Relaxed point defects in MgSiO3 (Pbcn)

Each is one defect in a periodic cell, named by the atoms that it adds and removes. Nearby atoms may have rearranged, and its site needn't be the most stable one. Unless it was free, the lattice is the bulk crystal's, which may come from another functional.

One interstitial C atom (CMg16O48Si16, charge +1, atomic moments summing to 0.7 μB), loosely relaxed in r2SCAN:
81
Lattice="0 -8.7259 -5.3179 0 8.7259 -5.3179 9.2639 0 -5.3179" pbc="T T T"
O 8.184 -0.955 -13.993
O 7.551 1.82 -13.75
C 6.435 0.897 -13.693
O 6.006 0.586 -12.456
O 7.911 -4.652 -12.16
O 7.891 3.859 -12.192
Mg 9.22 -0.875 -11.988
Mg 4.699 -2.036 -11.881
O 3.339 -0.215 -11.734
O 8.31 6.321 -11.154
O 8.235 0.893 -11.076
O 5.792 -3.535 -10.973
Si 6.624 0.933 -10.97
Si 7.413 5.015 -11.019
Si 7.406 -3.662 -10.947
O 8.261 -2.318 -10.927
O 5.847 2.263 -10.584
O 1.15 -0.795 -10.256
Si 2.77 -0.743 -10.258
O 3.545 -2.129 -10.177
O 6.107 -0.353 -10.109
O 3.491 3.54 -10.107
O 7.866 -4.431 -9.53
O 7.907 4.523 -9.518
Mg 0.024 0.722 -9.412
Mg 4.648 -3.441 -9.189
Mg 4.648 5.242 -9.214
O 3.248 0.329 -9.08
Mg 4.585 2.152 -9.081
Si 6.595 7.876 -9.058
Si 6.588 -0.79 -8.596
O 8.207 -0.819 -8.468
O 8.156 2.168 -8.383
Si 7.183 -5.257 -8.326
O 5.607 -5.104 -8.285
Si 7.351 3.539 -8.32
O 5.733 3.624 -8.253
O 5.692 6.79 -8.313
O 5.824 -2.121 -8.165
O 6.032 0.463 -7.655
O 1.165 -2.115 -7.604
Si 2.674 0.832 -7.587
O 1.036 0.869 -7.591
O 3.47 -6.51 -7.511
Si 1.954 -3.498 -7.528
O 3.395 2.253 -7.472
Si 1.971 5.21 -7.549
O 3.584 5.203 -7.471
O 3.563 -3.485 -7.446
Mg 0.005 -6.424 -6.662
Mg 4.585 -5.196 -6.498
Mg 4.741 -2.07 -6.485
Mg 0.149 2.341 -6.513
Mg 4.647 3.557 -6.535
O 3.254 -0.196 -6.435
O 1.397 -4.496 -6.34
O 1.394 4.237 -6.332
Si 6.496 0.754 -6.102
O 8.114 0.795 -5.858
O 5.796 -3.622 -5.676
O 5.678 2.025 -5.573
O 6.062 -0.68 -5.32
O 1.003 -6.472 -4.88
Si 1.875 -5.127 -4.881
O 3.484 -2.167 -4.883
Si 2.748 -0.754 -4.948
O 1.131 -0.741 -4.914
O 1.24 2.218 -4.875
Si 1.969 3.638 -4.88
O 3.575 3.647 -4.825
Mg 0.143 6.339 -4.074
Mg 0.159 -2.237 -3.984
Mg 0.072 0.844 -3.971
Mg 4.523 2.131 -3.936
O 3.306 0.277 -3.764
O 1.37 -4.126 -3.667
O 1.419 4.615 -3.681
O 1.26 -2.094 -2.293
Si 2.748 0.797 -2.264
O 1.132 0.809 -2.206
Mg 0.016 -0.859 -1.373

One interstitial C atom (CMg16O48Si16, charge +3, atomic moments summing to 0.7 μB), loosely relaxed in r2SCAN:
81
Lattice="0 -8.7259 -5.3179 0 8.7259 -5.3179 9.2639 0 -5.3179" pbc="T T T"
O 8.204 -0.831 -13.74
Si 6.578 -0.873 -13.643
O 6.007 0.046 -12.417
O 7.91 -4.361 -12.299
O 7.809 4.453 -12.291
Mg 9.242 -6.468 -11.972
Mg 4.571 -2.085 -11.928
O 3.235 -0.225 -11.748
Si 7.324 -3.411 -11.109
Si 6.55 0.823 -11.071
O 8.168 0.94 -11.14
O 5.711 -3.551 -11.016
O 8.035 -1.989 -11.024
Si 7.226 5.234 -10.954
O 5.762 2.194 -10.871
C 7.255 -6.406 -10.152
O 3.58 -2.106 -10.179
O 1.133 -0.917 -10.213
Si 2.75 -0.757 -10.244
O 3.513 3.551 -10.155
O 6.067 -0.097 -9.742
O 7.921 -4.023 -9.627
O 7.911 4.658 -9.598
Mg 0.098 0.717 -9.368
Mg 4.435 -3.588 -9.337
Mg 9.261 0.886 -9.309
Mg 4.615 -6.62 -9.179
Mg 0.083 -2.335 -9.192
Mg 4.61 2.135 -9.242
Mg 4.576 5.222 -9.222
O 3.229 0.299 -9.077
O 7.7 -6.723 -9.024
Si 6.698 -0.967 -8.539
Si 6.923 -4.082 -8.35
O 6.191 -2.553 -8.439
O 8.283 -0.84 -8.426
O 5.749 3.592 -8.369
Si 7.362 3.64 -8.358
O 5.627 -5.003 -8.343
O 8.142 2.253 -8.345
O 5.833 6.454 -8.161
Si 2.72 0.844 -7.582
O 1.086 0.941 -7.579
Si 1.909 5.089 -7.612
O 3.517 -6.491 -7.521
Si 1.914 -3.549 -7.546
O 3.532 -3.461 -7.517
O 1.127 -2.165 -7.505
O 3.587 2.176 -7.489
O 3.516 5.142 -7.492
O 6.008 -0.523 -7.066
Mg 0.015 -0.739 -6.639
Mg 0.093 2.383 -6.563
Mg 4.664 3.591 -6.627
Mg 4.607 -5.189 -6.546
Mg 4.442 -2.007 -6.539
O 1.387 -4.594 -6.398
O 3.217 -0.23 -6.427
O 1.341 4.136 -6.38
O 8.28 0.515 -5.879
Si 7.011 -0.439 -5.765
O 5.631 -3.479 -5.694
O 7.809 -1.942 -5.691
O 6.08 2.322 -5.299
O 1.122 -6.609 -4.977
Si 1.901 -5.214 -4.943
O 1.097 -0.717 -4.884
Si 2.709 -0.712 -4.905
O 1.163 2.189 -4.889
O 3.553 3.518 -4.893
Si 1.932 3.572 -4.913
O 3.436 -2.131 -4.82
O 6.063 -0.264 -4.473
Mg 0.132 -2.289 -4.1
O 3.316 0.323 -3.766
O 1.351 -4.255 -3.724
O 1.435 4.631 -3.742
O 1.157 -2.239 -2.333
Si 2.751 0.846 -2.278
O 1.141 0.852 -2.271
Mg 0.305 -0.794 -1.458

One interstitial B atom (BMg16O48Si16, charge +3), loosely relaxed in r2SCAN:
81
Lattice="0 -8.7259 -5.3179 0 8.7259 -5.3179 9.2639 0 -5.3179" pbc="T T T"
O 8.214 2.172 -13.783
O 8.186 -0.914 -13.67
Si 6.56 -0.834 -13.636
O 7.917 -4.527 -12.412
O 7.876 4.224 -12.335
O 6.047 -0.297 -12.145
Mg 4.666 -2.078 -11.967
Mg 9.242 -0.93 -11.885
O 3.249 -0.182 -11.734
Si 7.38 -3.687 -11.124
O 8.173 0.816 -11.114
Si 7.308 5.196 -11.076
O 5.787 -3.568 -11.046
Si 6.55 0.772 -10.985
O 5.745 2.15 -11.044
O 8.12 6.572 -11.043
O 8.085 -7.273 -10.785
O 8.27 -2.412 -10.816
O 3.52 -2.176 -10.273
Si 2.73 -0.802 -10.289
O 1.092 -0.84 -10.24
O 3.408 3.45 -10.198
B 8.564 -6.213 -9.883
O 7.864 -4.837 -9.873
O 7.874 4.506 -9.687
O 6.062 0.21 -9.499
Mg 4.642 -3.475 -9.302
Mg 4.602 2.03 -9.31
Mg 4.64 5.192 -9.303
Mg 9.243 6.301 -9.32
O 3.2 0.239 -9.1
Mg 0.142 0.457 -9.123
O 8.094 2.149 -8.461
O 5.69 3.527 -8.455
Si 7.294 3.53 -8.497
O 5.657 -5.214 -8.381
O 8.258 -0.822 -8.411
O 5.779 6.514 -8.373
Si 7.225 -5.207 -8.307
O 5.831 -2.154 -8.267
Si 6.642 -0.772 -8.306
O 3.371 -6.495 -7.601
Si 1.935 -3.515 -7.625
O 3.538 -3.545 -7.561
O 1.157 -2.134 -7.614
Si 2.756 0.781 -7.584
O 3.477 2.19 -7.599
Si 1.962 5.187 -7.559
O 1.134 0.806 -7.497
O 3.566 5.147 -7.549
O 6.292 -0.099 -6.825
Mg 4.577 3.552 -6.667
Mg 4.551 -5.225 -6.622
Mg 4.607 -2.102 -6.639
Mg 0.112 2.272 -6.573
O 1.36 -4.544 -6.43
O 3.343 -0.236 -6.424
O 1.347 4.174 -6.409
O 5.697 -3.579 -5.771
Si 6.475 0.931 -5.603
O 5.564 2.205 -5.638
Si 2.756 -0.79 -4.956
Si 1.841 -5.012 -4.925
O 3.464 -2.218 -4.932
O 1.138 -0.762 -4.916
O 1.172 2.198 -4.886
Si 1.907 3.614 -4.932
O 3.508 3.657 -4.885
O 0.729 -6.272 -4.817
O 6.11 0.242 -4.16
Mg 0.009 0.806 -4.03
Mg 4.434 2.12 -3.997
Mg 0.192 -2.196 -3.937
O 3.265 0.231 -3.758
O 1.321 -4.04 -3.727
O 1.324 4.582 -3.725
Si 2.692 0.789 -2.292
O 1.283 -2.105 -2.247
O 1.065 0.827 -2.192
Mg 0.154 2.526 -1.727
Mg 0.08 -0.9 -1.374

One interstitial B atom (BMg16O48Si16, charge +1), loosely relaxed in r2SCAN:
81
Lattice="0 -8.7259 -5.3179 0 8.7259 -5.3179 9.2639 0 -5.3179" pbc="T T T"
O 8.205 -0.874 -13.797
Si 6.593 -0.847 -13.649
O 8.626 1.837 -13.635
O 7.769 4.048 -12.341
O 7.853 -4.462 -12.214
O 6.073 -0.24 -12.19
O 3.258 -0.231 -11.752
O 5.672 -3.501 -11.088
Si 7.277 -3.402 -11.087
O 8.062 -2.028 -11.135
O 8.192 0.862 -11.052
O 5.755 2.166 -11.083
Si 7.333 5.052 -11.081
O 8.17 6.418 -11.092
Si 6.577 0.802 -11.018
O 7.973 -7.276 -10.554
O 3.452 -2.262 -10.364
O 1.098 -0.946 -10.31
Si 2.725 -0.868 -10.316
O 3.58 3.524 -10.214
O 7.875 4.448 -9.621
O 7.761 -3.772 -9.513
O 6.057 0.284 -9.509
Mg 9.229 -2.261 -9.427
B 7.863 -6.514 -9.303
Mg 4.553 -3.433 -9.303
Mg 0.432 0.564 -9.25
Mg 9.25 0.826 -9.293
Mg 4.709 2.068 -9.33
Mg 4.659 5.146 -9.303
Mg 9.229 6.307 -9.321
O 3.231 0.056 -9.065
Si 7.102 -4.931 -8.54
O 5.502 -4.984 -8.413
O 8.193 -0.851 -8.439
O 5.744 3.524 -8.383
O 5.8 6.495 -8.351
O 5.661 -2.032 -8.268
Si 6.585 -0.732 -8.317
Si 7.354 3.56 -8.324
O 8.15 2.173 -8.233
O 3.587 2.088 -7.652
Si 1.901 5.031 -7.679
O 3.356 -6.518 -7.567
Si 1.859 -3.584 -7.574
O 1.081 -2.203 -7.581
Si 2.862 0.68 -7.567
O 3.512 5.085 -7.595
O 3.463 -3.531 -7.526
O 1.27 0.682 -7.417
O 6.333 -0.048 -6.834
Mg 0.1 -6.409 -6.66
Mg 0.029 -0.792 -6.672
Mg 4.562 3.55 -6.661
Mg 4.576 6.626 -6.727
Mg 4.582 -5.193 -6.643
Mg 4.563 -2.143 -6.592
Mg 0.118 2.263 -6.599
O 1.355 -4.637 -6.389
O 3.435 -0.299 -6.364
O 1.309 4.132 -6.415
O 5.719 -3.574 -5.753
Si 6.405 0.915 -5.568
O 5.482 2.179 -5.613
O 1.313 -6.738 -5.041
Si 1.978 -5.285 -4.966
O 3.463 -2.246 -4.861
O 1.12 -0.811 -4.931
Si 2.735 -0.832 -4.918
O 1.143 2.185 -4.868
Si 1.859 3.604 -4.928
O 3.456 3.641 -4.908
O 5.999 0.175 -4.169
Mg 4.411 2.188 -3.951
O 1.346 -4.422 -3.734
O 3.22 0.222 -3.743
O 1.303 4.582 -3.73
O 1.174 -2.285 -2.473
Si 2.66 0.772 -2.275
O 1.036 0.708 -2.194
Mg 0.095 -1.083 -1.458

One interstitial B atom (BMg16O48Si16, charge -1), loosely relaxed in r2SCAN:
81
Lattice="0 -8.7259 -5.3179 0 8.7259 -5.3179 9.2639 0 -5.3179" pbc="T T T"
O 8.191 -0.931 -13.865
O 8.21 1.936 -13.743
O 6.014 -0.2 -12.351
O 7.779 3.829 -12.155
O 7.886 -4.65 -12.148
Mg 9.261 -6.454 -11.967
Mg 4.812 -1.99 -11.989
Mg 9.161 -0.89 -12.002
O 3.272 -0.105 -11.727
O 8.282 6.31 -11.181
Si 6.507 0.732 -11.117
O 8.142 0.811 -11.119
O 5.764 -3.523 -11
Si 7.369 5.01 -11.032
Si 7.37 -3.687 -10.903
O 8.229 -2.338 -10.893
O 5.706 2.11 -10.912
O 3.584 -2.109 -10.297
O 1.151 -0.858 -10.258
Si 2.769 -0.749 -10.297
O 3.523 3.546 -10.13
O 6.019 -0.193 -9.87
O 7.779 -4.444 -9.499
O 7.895 4.551 -9.512
Mg 0.117 0.666 -9.381
Mg 4.66 -6.407 -9.167
Mg 4.65 -3.286 -9.175
Mg 4.643 2.071 -9.201
Mg 4.669 5.229 -9.23
O 3.262 0.253 -9.072
Si 6.544 8.083 -8.706
B 6.868 -7.288 -8.62
O 8.208 -0.799 -8.435
Si 6.584 -0.703 -8.448
O 8.184 2.193 -8.389
O 5.761 6.647 -8.422
Si 7.037 -5.361 -8.313
O 5.524 -4.764 -8.259
O 5.746 3.543 -8.327
Si 7.363 3.549 -8.318
O 5.788 -2.021 -8.061
O 3.442 -6.446 -7.57
Si 1.913 -3.514 -7.555
O 1.068 -2.172 -7.604
Si 2.74 0.782 -7.572
Si 1.978 5.198 -7.592
O 6.081 0.505 -7.464
O 1.126 0.784 -7.549
O 3.48 2.194 -7.526
O 3.588 5.181 -7.508
O 3.503 -3.384 -7.441
Mg 0.021 2.265 -6.659
Mg 4.648 3.545 -6.568
Mg 4.576 -5.133 -6.54
O 1.392 -4.538 -6.365
Mg 4.76 -1.999 -6.372
O 3.303 -0.235 -6.4
O 1.382 4.251 -6.38
Si 6.522 0.752 -5.899
O 8.165 0.774 -5.806
O 5.755 -3.62 -5.655
O 5.755 2.119 -5.512
O 5.996 -0.609 -5.12
O 1.136 2.22 -4.974
O 1.135 -6.556 -4.944
Si 1.909 -5.159 -4.911
Si 2.727 -0.764 -4.923
O 1.108 -0.743 -4.921
Si 1.925 3.609 -4.94
O 3.529 3.603 -4.886
O 3.423 -2.193 -4.836
Mg 0.114 -2.236 -3.977
Mg 0.014 0.851 -4.028
Mg 0.01 6.339 -4.042
O 3.287 0.273 -3.756
O 1.373 -4.167 -3.701
O 1.409 4.582 -3.711
O 1.257 -2.106 -2.331
O 1.108 0.832 -2.26
Si 2.723 0.856 -2.3
Mg 0.015 -0.87 -1.366

One interstitial B atom (BMg16O48Si16, charge -3), loosely relaxed in r2SCAN:
81
Lattice="0 -8.7259 -5.3179 0 8.7259 -5.3179 9.2639 0 -5.3179" pbc="T T T"
O 8.13 -0.813 -13.66
Si 6.521 -0.666 -13.682
O 8.246 2.128 -13.654
O 7.835 4.084 -12.414
O 6.008 -0.187 -12.157
Mg 4.664 -1.998 -11.975
Mg 9.223 -0.822 -11.921
Mg 9.11 2.43 -11.93
O 3.227 -0.208 -11.679
Si 7.345 4.937 -11.155
Si 7.397 -3.706 -11.126
O 5.728 -3.405 -11.116
O 8.123 -2.185 -11.064
Si 6.536 0.817 -10.963
O 8.146 0.851 -10.995
O 5.702 2.166 -11.007
O 8.175 6.285 -10.863
B 7.095 -5.747 -10.794
O 3.57 -2.172 -10.234
Si 2.718 -0.836 -10.205
O 3.559 3.531 -10.233
O 1.128 -0.965 -10.124
O 7.815 3.959 -9.938
O 6.014 0.282 -9.479
O 7.97 -3.819 -9.397
Mg 4.762 -3.472 -9.29
Mg 9.097 -2.227 -9.322
Mg 4.657 2.102 -9.264
Mg 4.653 5.218 -9.319
Mg 0.049 0.729 -9.236
Mg 9.255 0.889 -9.249
O 3.24 0.188 -9.014
Mg 9.043 6.245 -9.028
Si 7.343 -5.283 -8.811
O 5.628 6.739 -8.472
O 5.686 -5.138 -8.404
O 5.727 3.575 -8.383
Si 7.377 3.595 -8.401
O 8.149 -0.77 -8.328
O 5.686 -2.005 -8.216
Si 6.541 -0.654 -8.213
O 8.162 2.201 -8.207
O 3.476 -6.558 -7.597
Si 1.911 -3.555 -7.552
Si 2.702 0.816 -7.564
O 3.447 2.226 -7.612
O 7.921 4.928 -7.61
Si 1.898 5.14 -7.63
O 3.519 5.229 -7.566
O 3.526 -3.553 -7.545
O 1.187 -2.141 -7.516
O 1.099 0.798 -7.478
O 6.105 0.079 -6.823
Mg 4.666 -5.197 -6.679
Mg 4.577 3.668 -6.656
Mg 4.588 -2.099 -6.595
Mg 9.242 -1.065 -6.529
Mg 9.118 2.043 -6.481
O 1.382 -4.552 -6.352
O 3.265 -0.169 -6.354
O 1.37 4.243 -6.359
O 5.717 -3.566 -5.76
O 5.547 2.297 -5.723
O 8.313 0.381 -5.614
Si 6.804 1.088 -5.625
O 1.22 -6.658 -4.968
O 3.41 -2.216 -4.957
Si 1.94 -5.234 -4.948
O 1.064 -0.771 -4.866
Si 2.673 -0.799 -4.925
O 1.121 2.22 -4.933
Si 1.876 3.623 -4.908
O 3.481 3.627 -4.861
O 6.076 0.462 -4.158
Mg 4.621 2.141 -3.977
O 1.435 -4.337 -3.686
O 3.238 0.145 -3.702
O 1.32 4.588 -3.687
O 1.114 -2.202 -2.376
Si 2.695 0.778 -2.258
O 1.094 0.782 -2.223

One interstitial B atom (BMg16O48Si16, charge -2, atomic moments summing to 0.6 μB), loosely relaxed in r2SCAN:
81
Lattice="0 -8.7259 -5.3179 0 8.7259 -5.3179 9.2639 0 -5.3179" pbc="T T T"
Si 6.555 -0.774 -13.695
O 8.174 -0.764 -13.697
O 8.13 2.218 -13.642
O 7.876 -4.531 -12.238
O 5.968 -0.22 -12.23
O 7.889 4.24 -12.227
Mg 9.249 2.265 -11.941
O 3.201 0.459 -11.284
O 5.767 -3.372 -11.14
O 8.132 0.776 -11.065
Si 7.359 -3.508 -11.048
O 8.207 -2.17 -11.01
Si 6.522 0.769 -11.027
O 5.762 2.169 -11.029
Si 7.309 5.186 -11.009
O 8.042 6.605 -10.967
O 3.548 -1.921 -10.42
O 3.525 3.526 -10.257
O 1.093 -0.774 -10.165
Si 2.717 -0.585 -10.132
O 7.865 -4.137 -9.573
O 6.012 0.181 -9.558
O 7.903 4.55 -9.581
Mg 4.626 -3.283 -9.399
Mg 9.192 0.697 -9.257
Mg 4.546 1.993 -9.335
Mg 4.608 5.21 -9.343
Mg 9.208 6.486 -9.33
Mg 0.031 0.857 -9.246
O 3.239 0.231 -8.847
O 5.741 3.562 -8.461
O 5.741 -5.125 -8.393
Si 7.344 -5.119 -8.352
O 8.147 -0.851 -8.358
Si 7.35 3.564 -8.372
O 5.843 6.531 -8.434
O 5.725 -2.122 -8.253
Si 6.528 -0.75 -8.299
O 8.11 2.161 -8.329
O 3.517 -6.558 -7.783
Si 1.912 -3.695 -7.718
O 1.062 -2.34 -7.72
O 3.52 -3.566 -7.606
O 3.615 2.216 -7.581
Si 1.905 5.047 -7.574
O 3.517 5.171 -7.595
O 1.104 0.816 -7.485
Si 2.764 0.852 -7.31
O 6.052 -0.024 -6.911
Mg 4.49 6.802 -6.886
Mg 0.029 -6.448 -6.656
Mg 4.622 -5.226 -6.701
Mg 4.707 3.644 -6.704
Mg 4.472 -2.098 -6.608
Mg 0.128 -0.885 -6.628
O 1.391 -4.642 -6.459
O 3.303 -0.483 -6.49
O 1.469 3.895 -6.462
O 5.699 -3.568 -5.759
O 8.198 0.842 -5.7
Si 6.582 0.887 -5.667
O 5.87 2.316 -5.67
Si 1.912 -5.164 -4.969
B 2.44 1.406 -5.019
Si 2.202 3.331 -5.002
O 3.714 3.988 -5.002
O 1.088 -6.518 -4.909
O 3.502 -2.147 -4.866
O 1 2.022 -4.882
O 1.092 -0.939 -4.797
Si 2.753 -0.655 -4.753
O 6.013 0.244 -4.243
Mg 4.56 2.334 -4.138
Mg 0.023 -2.358 -3.944
O 1.387 -4.154 -3.778
O 1.487 4.294 -3.8
O 3.286 -0.538 -3
O 1.104 0.798 -2.217
Si 2.748 0.781 -2.181
O 1.01 -2.364 -2.129
Mg 0.016 -0.842 -1.29

One interstitial B atom (BMg16O48Si16, atomic moments summing to 0.6 μB), loosely relaxed in r2SCAN:
81
Lattice="0 -8.7259 -5.3179 0 8.7259 -5.3179 9.2639 0 -5.3179" pbc="T T T"
Si 6.559 -0.749 -13.674
O 8.177 -0.729 -13.696
O 8.109 2.247 -13.712
O 7.873 -4.475 -12.261
O 7.886 4.245 -12.252
O 6.034 -0.181 -12.198
Mg 9.225 2.336 -12.067
O 5.709 -3.446 -11.15
O 3.232 0.398 -11.194
Si 7.316 -3.479 -11.071
O 5.8 2.231 -11.09
O 8.103 -2.097 -11.016
Si 6.577 0.843 -11.025
O 8.213 0.911 -11.028
Si 7.297 5.205 -11.037
O 8.035 6.616 -10.974
O 3.435 -2.115 -10.506
O 3.533 3.516 -10.282
O 1.066 -0.812 -10.172
Si 2.686 -0.747 -10.159
O 7.851 -4.082 -9.593
O 7.881 4.57 -9.608
O 6.032 0.305 -9.538
Mg 4.626 -3.364 -9.406
Mg 4.637 2.05 -9.38
Mg 4.639 5.198 -9.366
Mg 9.191 -2.325 -9.276
Mg 0.003 0.844 -9.29
Mg 9.172 6.485 -9.291
Mg 9.233 0.72 -9.226
O 3.259 -0.141 -8.777
O 5.762 3.52 -8.462
O 5.725 -5.086 -8.427
Si 7.336 -5.078 -8.388
O 8.12 -0.81 -8.365
O 8.241 2.239 -8.373
Si 7.378 3.59 -8.382
O 5.84 6.554 -8.425
O 5.681 -2.088 -8.35
Si 6.502 -0.728 -8.328
O 3.512 -6.673 -7.835
Si 1.885 5.091 -7.656
Si 1.882 -3.583 -7.641
O 3.493 -3.531 -7.627
O 1.049 -2.234 -7.619
O 3.56 2.092 -7.63
O 3.499 5.086 -7.624
Si 2.752 0.71 -7.489
O 1.12 0.859 -7.476
O 5.992 -0.103 -6.885
Mg 4.507 6.701 -6.886
Mg 4.613 -5.189 -6.726
Mg 4.686 3.545 -6.731
Mg 0.042 -6.463 -6.646
Mg 4.484 -2.01 -6.635
Mg 9.247 -0.858 -6.615
Mg 0.074 -0.83 -6.595
O 1.391 -4.648 -6.482
O 1.379 3.985 -6.466
O 3.212 -0.298 -6.296
O 5.687 -3.532 -5.8
O 8.189 0.816 -5.742
Si 6.576 0.851 -5.689
O 5.893 2.294 -5.72
Si 1.918 -5.185 -4.988
Si 2.054 3.687 -4.997
O 3.638 3.769 -4.976
O 1.117 -6.551 -4.924
O 3.484 -2.185 -4.894
O 1.075 -0.891 -4.754
O 1.529 2.095 -4.826
Si 2.743 -0.752 -4.602
B 2.657 1.278 -4.606
O 6.002 0.289 -4.217
Mg 4.76 2.2 -4.075
O 1.363 -4.18 -3.81
O 1.371 4.548 -3.812
O 3.274 -0.694 -2.879
O 0.994 -2.332 -2.199
O 1.131 0.762 -2.192
Si 2.767 0.676 -2.096

One interstitial B atom (BMg16O48Si16, charge +2, atomic moments summing to 0.5 μB), loosely relaxed in r2SCAN:
81
Lattice="0 -8.7259 -5.3179 0 8.7259 -5.3179 9.2639 0 -5.3179" pbc="T T T"
O 8.291 2.333 -13.798
O 8.166 -0.889 -13.688
Si 6.541 -0.813 -13.622
O 6.031 -0.317 -12.118
Mg 4.67 -2.092 -11.968
O 7.839 3.888 -11.977
Mg 9.235 -0.931 -11.894
O 3.234 -0.169 -11.727
Si 7.392 -3.71 -11.156
O 5.793 -3.572 -11.078
O 8.151 0.784 -11.101
O 8.151 6.51 -11.104
Si 6.531 0.766 -10.965
O 5.691 2.116 -11.017
Si 7.324 5.141 -11.02
O 8.239 -2.4 -10.86
O 8.114 -7.357 -10.743
O 3.525 -2.175 -10.28
Si 2.722 -0.806 -10.29
O 1.083 -0.852 -10.241
O 3.422 3.457 -10.218
O 7.892 -4.912 -10.071
B 8.569 -6.188 -9.889
O 7.851 4.63 -9.553
O 6.049 0.232 -9.465
Mg 4.685 -3.48 -9.299
Mg 4.579 2.025 -9.31
Mg 4.639 5.19 -9.313
Mg 9.224 6.301 -9.322
O 3.178 0.228 -9.089
Mg 0.131 0.495 -9.149
O 8.09 2.156 -8.482
O 5.68 3.517 -8.456
Si 7.286 3.536 -8.485
O 5.762 -5.137 -8.382
O 8.238 -0.803 -8.399
O 5.752 6.542 -8.388
Si 7.369 -4.898 -8.275
O 5.756 -2.093 -8.26
Si 6.622 -0.754 -8.276
Si 1.938 -3.529 -7.65
O 3.433 -6.504 -7.62
O 3.54 -3.548 -7.572
O 1.145 -2.151 -7.63
Si 2.723 0.776 -7.575
O 3.462 2.179 -7.597
O 3.571 5.148 -7.567
Si 1.965 5.186 -7.591
O 1.102 0.797 -7.491
O 7.94 4.211 -7.134
O 6.295 -0.115 -6.776
Mg 4.576 3.544 -6.671
Mg 4.623 -5.219 -6.643
Mg 4.591 -2.106 -6.629
Mg 0.005 2.295 -6.585
O 1.368 -4.557 -6.46
O 3.304 -0.246 -6.417
O 1.378 4.185 -6.427
O 5.706 -3.559 -5.758
O 5.598 2.213 -5.668
Si 6.492 0.933 -5.573
Si 1.85 -5.03 -4.954
Si 1.919 3.597 -4.961
O 0.763 -6.304 -4.871
O 3.45 -2.23 -4.937
O 1.108 -0.798 -4.904
Si 2.726 -0.809 -4.946
O 1.155 2.196 -4.926
O 3.524 3.633 -4.889
O 6.074 0.292 -4.116
Mg 0.01 0.802 -4.042
Mg 4.565 2.176 -3.96
Mg 0.091 -2.248 -3.923
O 1.335 -4.057 -3.754
O 3.248 0.203 -3.755
O 1.343 4.577 -3.757
O 1.282 -2.109 -2.282
Si 2.708 0.802 -2.304
O 1.077 0.85 -2.209
Mg 0.128 2.518 -1.707
Mg 0.086 -0.911 -1.384

One interstitial P atom (Mg16O48PSi16, charge -3), loosely relaxed in r2SCAN:
81
Lattice="0 -8.7259 -5.3179 0 8.7259 -5.3179 9.2639 0 -5.3179" pbc="T T T"
O 8.149 -0.859 -13.682
Si 6.54 -0.75 -13.647
O 8.094 1.973 -13.603
O 7.803 -3.668 -12.836
O 6.021 -0.226 -12.156
Mg 9.229 -0.898 -11.91
Mg 9.216 2.178 -11.938
O 7.789 3.514 -11.891
O 3.24 -0.212 -11.694
Si 7.471 5.114 -11.44
Si 7.317 -3.383 -11.279
O 5.676 -3.479 -11.186
O 5.662 2.108 -11.069
O 8.189 6.54 -11.05
Si 6.556 0.806 -10.98
O 8.168 0.789 -10.963
O 7.862 -1.922 -10.852
P 8.293 -4.886 -10.268
O 3.429 -2.268 -10.343
Si 2.682 -0.865 -10.251
O 3.639 3.556 -10.275
O 1.077 -0.876 -10.177
O 7.961 4.568 -9.827
Mg 4.712 -3.534 -9.373
O 6.051 0.378 -9.44
Mg 4.724 5.201 -9.426
Mg 0.028 0.786 -9.29
Mg 4.699 2.109 -9.333
Mg 9.067 6.274 -9.253
Mg 8.991 -2.408 -9.167
Mg 9.24 0.892 -9.242
O 3.26 0.046 -9.012
O 5.57 -1.988 -8.498
O 5.81 3.589 -8.482
Si 7.436 3.802 -8.521
O 5.778 -5.179 -8.436
O 5.643 6.669 -8.445
Si 7.463 -5.167 -8.283
Si 6.537 -0.745 -8.327
O 8.155 -0.689 -8.347
O 8.259 2.448 -8.217
O 7.727 -3.426 -7.887
O 3.553 -6.609 -7.698
O 3.535 2.14 -7.673
Si 1.955 -3.625 -7.64
O 3.568 -3.551 -7.639
Si 2.735 0.754 -7.611
Si 1.989 5.135 -7.648
O 3.603 5.161 -7.606
O 1.117 -2.269 -7.55
O 1.122 0.762 -7.533
O 6.034 -0.286 -6.804
Mg 4.712 -5.19 -6.719
Mg 4.652 -2.088 -6.71
Mg 4.694 3.546 -6.718
Mg 4.574 6.683 -6.712
Mg 0.067 -6.49 -6.544
O 1.552 -4.741 -6.504
O 3.243 -0.189 -6.361
O 1.442 4.162 -6.433
O 5.801 -3.519 -5.904
O 5.715 2.108 -5.807
O 8.204 0.723 -5.738
Si 6.591 0.789 -5.678
Si 2.013 -5.25 -4.976
O 3.472 -2.26 -5.045
Si 2.669 -0.885 -4.953
O 1.19 2.14 -4.961
Si 1.956 3.543 -4.988
O 3.575 3.516 -4.951
O 1.426 -6.743 -4.931
O 1.059 -0.892 -4.887
O 6.046 0.31 -4.174
Mg 4.751 2.118 -4.022
O 1.424 4.53 -3.786
O 1.566 -4.292 -3.733
O 3.227 0.026 -3.704
O 1.212 -2.195 -2.341
Si 2.737 0.751 -2.304
O 1.12 0.805 -2.234
Mg 0.034 -0.891 -1.323
